Relaxed crystal structures

LiGdMo2O8 (P2/c), relaxed in r2SCAN+U:
{"group": "P2/c", "cell": {"a": 4.986, "b": 5.866, "c": 10.88, "beta": 112.14}, "sites": [["Li", "2e", 0, 0.2687, 0.25], ["Gd", "2f", 0.5, 0.7862, 0.25], ["Mo", "4g", 0.2653, 0.3133, 0.0247], ["O", "4g", 0.1323, 0.3938, 0.5944], ["O", "4g", 0.2151, 0.1258, 0.1401], ["O", "4g", 0.2996, 0.1315, 0.9022], ["O", "4g", 0.3723, 0.4215, 0.381]]}

LiGdMo2O8 (I-4), relaxed in r2SCAN+U:
{"group": "I-4", "cell": {"a": 5.176, "c": 11.148}, "sites": [["Li", "2b", 0, 0, 0.5], ["Gd", "2d", 0, 0.5, 0.75], ["Mo", "2a", 0, 0, 0], ["Mo", "2c", 0, 0.5, 0.25], ["O", "8g", 0.2417, 0.1536, 0.088], ["O", "8g", 0.7543, 0.3433, 0.1653]]}
